Relaxed structures: R-3m PtCoO2(0001) on I-42d CuInSe2(110)

15 cells of PtCoO2(0001) on 2 of CuInSe2(110), with [5-1-40] along [1-11]; the film is strained by −2.9% and −5.0% in the plane and +1.8% along its normal. The learned potential PET-MAD placed the film on the substrate, for up to three pairs of terminations. DFT then relaxed up to 6 Å on each side of the interface, with the rest of the substrate held and the rest of the film rigid, and the same atoms of each slab alone.

The interface (30 Co, 22 Cu, 22 In, 60 O, 30 Pt and 44 Se atoms), relaxed in r2SCAN+rVV10:
208
Lattice="7.1032 0 0 2.323 13.3781 0 0 0 46.08" pbc="T T F"
Se 2.553 0.927 6.545
Se 7.266 7.616 6.545
Se 4.715 4.078 6.712
Se 2.325 10.767 6.712
Cu 2.667 3.074 7.433
In 5.195 6.515 7.416
Cu 7.38 9.763 7.433
In 2.805 13.204 7.416
Cu 3.309 0.126 8.654
Cu 8.022 6.815 8.654
Se 1.193 4.343 8.757
Se 5.906 11.032 8.757
In 5.916 3.265 8.858
In 3.526 9.954 8.858
Se 5.732 0.689 8.989
Se 3.342 7.378 8.989
Se 2.285 0.762 10.757
Se 6.998 7.451 10.757
In 2.359 3.377 10.881
Cu 4.705 6.684 10.864
In 7.072 10.066 10.881
Cu 9.418 13.373 10.864
Se 4.801 4.273 11.015
Se 2.411 10.962 11.015
Se 5.988 0.937 12.805
Se 3.598 7.626 12.805
In 3.552 0 12.929
Cu 5.908 3.345 12.929
In 1.161 6.689 12.929
Cu 3.518 10.034 12.929
Se 1.099 4.08 13.053
Se 5.812 10.769 13.053
Se 4.65 4.08 14.851
Se 2.26 10.769 14.851
In 0 0 14.975
Cu 2.357 3.345 14.975
In 4.713 6.689 14.975
Cu 7.07 10.034 14.975
Se 2.436 0.937 15.098
Se 7.149 7.626 15.098
Se 1.241 4.282 16.897
Se 5.954 10.971 16.897
Cu 3.552 0 17.02
In 5.908 3.345 17.02
Cu 1.161 6.689 17.02
In 3.518 10.034 17.02
Se 5.845 0.735 17.144
Se 3.455 7.424 17.144
Se 2.294 0.735 18.942
Se 7.007 7.424 18.942
Cu 0 0 19.066
In 2.357 3.345 19.066
Cu 4.713 6.689 19.066
In 7.07 10.034 19.066
Se 4.793 4.282 19.19
Se 2.403 10.971 19.19
Se 5.988 0.937 20.988
Se 3.598 7.626 20.988
In 3.552 0 21.112
Cu 5.908 3.345 21.112
In 1.161 6.689 21.112
Cu 3.518 10.034 21.112
Se 1.099 4.08 21.235
Se 5.812 10.769 21.235
Se 4.571 4.093 22.977
Cu 7.204 9.909 22.969
Se 2.303 10.74 23.054
Cu 2.31 3.324 23.16
In 4.665 6.704 23.189
In 2.32 13.345 23.16
Se 2.423 0.937 23.277
Se 7.142 7.562 23.318
Se 5.893 10.835 24.77
Se 1.09 4.314 24.965
In 5.765 3.312 25.149
Cu 5.871 13.204 25.117
Se 5.803 0.693 25.322
Cu 8.228 6.701 25.315
Se 3.429 7.437 25.388
In 3.438 10.099 25.381
Se 2.383 0.63 27.036
In 1.524 3.264 27.298
In 6.141 10.897 27.289
Cu 6.997 0.865 27.387
Se 4.565 4.136 27.43
Cu 4.29 6.612 27.405
Se 2.042 11.191 27.408
Se 7.336 7.492 27.524
Pt 2.757 0.271 29.407
Pt 5.331 1.077 29.401
Pt 1.189 4.62 29.446
Pt 6.259 6.468 29.45
Pt 4.132 8.185 29.361
Pt 6.697 9.068 29.402
Pt 4.654 10.862 29.394
Pt 0.65 1.966 29.481
Pt 3.298 2.915 29.476
Pt 5.746 3.821 29.504
Pt 1.629 7.339 29.47
Pt 2.121 10.044 29.494
Pt 7.117 11.827 29.47
Pt 2.571 12.616 29.466
Pt 3.691 5.598 29.561
O 2.781 0.197 31.528
O 6.676 9.143 31.545
O 2.581 12.699 31.546
O 5.272 1.083 31.572
O 0.72 1.997 31.597
O 3.23 2.872 31.563
O 5.793 3.765 31.572
O 1.173 4.669 31.619
O 3.69 5.549 31.61
O 6.21 6.431 31.562
O 1.675 7.329 31.573
O 4.163 8.246 31.601
O 2.116 9.985 31.563
O 4.621 10.898 31.596
O 7.151 11.798 31.606
Co 6.821 0.782 32.571
Co 2.242 1.67 32.57
Co 4.77 2.559 32.57
Co 7.295 3.461 32.602
Co 2.702 4.35 32.594
Co 5.237 5.242 32.583
Co 7.754 6.136 32.586
Co 3.174 7.037 32.594
Co 5.691 7.926 32.567
Co 8.216 8.81 32.568
Co 3.639 9.703 32.593
Co 6.153 10.598 32.581
Co 8.684 11.484 32.572
Co 4.106 12.379 32.569
Co 6.619 13.27 32.576
O 1.249 0.479 33.593
O 3.771 1.371 33.593
O 6.287 2.246 33.6
O 1.721 3.139 33.607
O 4.246 4.036 33.599
O 6.759 4.942 33.606
O 2.176 5.824 33.609
O 4.712 6.72 33.6
O 7.222 7.62 33.594
O 2.631 8.503 33.604
O 5.168 9.39 33.602
O 7.696 10.285 33.592
O 3.109 11.192 33.6
O 5.623 12.069 33.603
O 8.152 12.956 33.593
Pt 1.25 0.475 35.606
Pt 3.772 1.367 35.606
Pt 6.295 2.259 35.606
Pt 1.714 3.151 35.606
Pt 4.237 4.042 35.606
Pt 6.759 4.934 35.606
Pt 2.179 5.826 35.606
Pt 4.702 6.718 35.606
Pt 7.224 7.61 35.606
Pt 2.643 8.502 35.606
Pt 5.166 9.394 35.606
Pt 7.689 10.285 35.606
Pt 3.108 11.177 35.606
Pt 5.631 12.069 35.606
Pt 8.153 12.961 35.606
O 1.25 0.472 37.578
O 3.772 1.364 37.578
O 6.295 2.256 37.578
O 1.714 3.148 37.578
O 4.237 4.04 37.578
O 6.76 4.931 37.578
O 2.179 5.823 37.578
O 4.702 6.715 37.578
O 7.224 7.607 37.578
O 2.644 8.499 37.578
O 5.166 9.391 37.578
O 7.689 10.283 37.578
O 3.108 11.175 37.578
O 5.631 12.066 37.578
O 8.154 12.958 37.578
Co 2.779 0.163 38.634
Co 5.302 1.055 38.634
Co 0.721 1.947 38.634
Co 3.244 2.839 38.634
Co 5.767 3.731 38.634
Co 1.186 4.622 38.634
Co 3.709 5.514 38.634
Co 6.231 6.406 38.634
Co 1.651 7.298 38.634
Co 4.173 8.19 38.634
Co 6.696 9.082 38.634
Co 2.115 9.974 38.634
Co 4.638 10.866 38.634
Co 7.16 11.757 38.634
Co 2.58 12.649 38.634
O 6.832 0.75 39.559
O 2.251 1.642 39.559
O 4.774 2.533 39.559
O 7.296 3.425 39.559
O 2.716 4.317 39.559
O 5.238 5.209 39.559
O 7.761 6.101 39.559
O 3.18 6.993 39.559
O 5.703 7.885 39.559
O 8.226 8.777 39.559
O 3.645 9.668 39.559
O 6.168 10.56 39.559
O 8.69 11.452 39.559
O 4.109 12.344 39.559
O 6.632 13.236 39.559

The strained slab of R-3m PtCoO2(0001) alone (30 Co, 60 O and 30 Pt atoms), relaxed in r2SCAN+rVV10:
120
Lattice="7.1032 0 0 2.323 13.3781 0 0 0 24" pbc="T T F"
Pt 2.734 0.203 7.021
Pt 5.256 1.095 7.021
Pt 0.676 1.987 7.021
Pt 3.198 2.879 7.022
Pt 5.721 3.77 7.021
Pt 1.14 4.662 7.021
Pt 3.663 5.554 7.022
Pt 6.186 6.446 7.021
Pt 1.605 7.338 7.021
Pt 4.127 8.23 7.021
Pt 6.65 9.122 7.022
Pt 2.07 10.014 7.021
Pt 4.592 10.905 7.021
Pt 7.115 11.797 7.022
Pt 2.534 12.689 7.021
O 2.73 0.186 9.095
O 5.252 1.078 9.095
O 0.672 1.97 9.095
O 3.194 2.862 9.095
O 5.717 3.754 9.095
O 1.136 4.646 9.095
O 3.659 5.538 9.095
O 6.181 6.43 9.095
O 1.601 7.322 9.095
O 4.124 8.213 9.095
O 6.646 9.105 9.095
O 2.066 9.997 9.095
O 4.588 10.889 9.095
O 7.111 11.781 9.095
O 2.53 12.673 9.095
Co 6.781 0.769 10.107
Co 2.201 1.661 10.107
Co 4.723 2.553 10.107
Co 7.246 3.445 10.107
Co 2.665 4.336 10.107
Co 5.188 5.228 10.107
Co 7.711 6.12 10.107
Co 3.13 7.012 10.107
Co 5.653 7.904 10.107
Co 8.175 8.796 10.107
Co 3.595 9.688 10.107
Co 6.117 10.58 10.107
Co 8.64 11.471 10.107
Co 4.059 12.363 10.107
Co 6.582 13.255 10.107
O 1.207 0.461 11.129
O 3.73 1.353 11.129
O 6.252 2.244 11.129
O 1.672 3.136 11.129
O 4.194 4.028 11.129
O 6.717 4.92 11.129
O 2.137 5.812 11.129
O 4.659 6.704 11.129
O 7.182 7.596 11.129
O 2.601 8.488 11.129
O 5.124 9.379 11.129
O 7.646 10.271 11.129
O 3.066 11.163 11.129
O 5.588 12.055 11.129
O 8.111 12.947 11.129
Pt 1.207 0.462 13.137
Pt 3.73 1.354 13.137
Pt 6.252 2.246 13.137
Pt 1.672 3.138 13.137
Pt 4.194 4.03 13.137
Pt 6.717 4.922 13.137
Pt 2.136 5.814 13.137
Pt 4.659 6.705 13.137
Pt 7.181 7.597 13.137
Pt 2.601 8.489 13.137
Pt 5.123 9.381 13.137
Pt 7.646 10.273 13.137
Pt 3.066 11.165 13.137
Pt 5.588 12.057 13.137
Pt 8.111 12.948 13.137
O 1.207 0.46 15.108
O 3.73 1.351 15.108
O 6.253 2.243 15.108
O 1.672 3.135 15.108
O 4.194 4.027 15.108
O 6.717 4.919 15.108
O 2.136 5.811 15.108
O 4.659 6.703 15.108
O 7.182 7.595 15.108
O 2.601 8.486 15.108
O 5.124 9.378 15.108
O 7.646 10.27 15.108
O 3.066 11.162 15.108
O 5.588 12.054 15.108
O 8.111 12.946 15.108
Co 2.737 0.151 16.165
Co 5.259 1.042 16.165
Co 0.679 1.934 16.165
Co 3.201 2.826 16.165
Co 5.724 3.718 16.165
Co 1.143 4.61 16.165
Co 3.666 5.502 16.165
Co 6.189 6.394 16.165
Co 1.608 7.286 16.165
Co 4.131 8.177 16.165
Co 6.653 9.069 16.165
Co 2.073 9.961 16.165
Co 4.595 10.853 16.165
Co 7.118 11.745 16.165
Co 2.537 12.637 16.165
O 6.789 0.737 17.09
O 2.208 1.629 17.09
O 4.731 2.521 17.09
O 7.254 3.413 17.09
O 2.673 4.305 17.09
O 5.196 5.197 17.09
O 7.718 6.088 17.09
O 3.138 6.98 17.09
O 5.66 7.872 17.09
O 8.183 8.764 17.09
O 3.602 9.656 17.09
O 6.125 10.548 17.09
O 8.648 11.44 17.09
O 4.067 12.331 17.09
O 6.59 13.223 17.09
